Relaxed point defects in MgCd3Te4 (P-43m)

Each is one defect in a periodic cell, named by the atoms that it adds and removes. Nearby atoms may have rearranged, and its site needn't be the most stable one. Unless it was free, the lattice is the bulk crystal's, which may come from another functional.

One interstitial Cu atom (Cd24CuMg8Te32), relaxed in r2SCAN with the lattice free:
65
Lattice="13.1041 -0.0132 -0.0081 -0.0133 13.1041 0.0081 13.0828 13.099 13.1045" pbc="T T T"
Te 8.157 1.632 1.601
Te 4.924 4.934 1.615
Te 11.461 4.936 1.601
Te 1.618 8.175 1.601
Te 8.16 8.17 1.615
Te 4.919 11.476 1.601
Te 11.488 11.525 1.629
Te 14.659 14.697 1.629
Cu 13.621 12.563 2.81
Cd 6.55 3.285 3.264
Cd 13.063 3.31 3.276
Cd 3.257 6.544 3.258
Cd 9.808 6.543 3.264
Cd 13.092 9.737 3.271
Cd 6.549 9.837 3.258
Cd 3.343 13.106 3.279
Cd 9.77 13.135 3.284
Te 8.158 4.936 4.921
Te 14.707 4.935 4.915
Te 4.939 8.154 4.889
Te 11.444 8.175 4.929
Te 8.145 11.49 4.923
Te 14.697 11.488 4.946
Te 11.461 14.723 4.92
Te 18.009 14.74 4.929
Mg 6.542 6.551 6.545
Mg 13.083 6.552 6.532
Mg 6.528 13.115 6.54
Cd 16.446 9.738 6.578
Cd 9.792 9.838 6.553
Mg 13.059 13.125 6.566
Cd 9.799 16.385 6.55
Cd 16.346 16.392 6.553
Te 14.696 8.165 8.159
Te 21.249 8.169 8.161
Te 11.451 11.491 8.164
Te 18.019 11.488 8.159
Te 14.693 14.733 8.164
Te 21.24 14.72 8.154
Te 11.451 18.049 8.162
Te 18.002 18.039 8.169
Cd 13.085 9.841 9.799
Cd 19.639 9.83 9.817
Cd 9.792 13.116 9.805
Cd 16.343 13.099 9.799
Cd 13.069 16.392 9.805
Cd 19.628 16.379 9.809
Cd 16.341 19.649 9.825
Cd 9.792 19.66 9.817
Te 14.698 11.486 11.461
Te 21.263 11.484 11.471
Te 18.023 14.691 11.451
Te 11.429 14.756 11.453
Te 14.687 18.025 11.479
Te 21.233 18.042 11.466
Te 11.481 21.265 11.459
Te 18 21.275 11.468
Mg 13.056 13.129 13.009
Cd 16.411 16.39 13.039
Cd 22.885 22.864 13.039
Mg 19.64 13.095 13.09
Cd 22.885 16.39 13.081
Mg 13.076 19.648 13.098
Mg 19.617 19.658 13.092
Cd 16.344 22.931 13.075
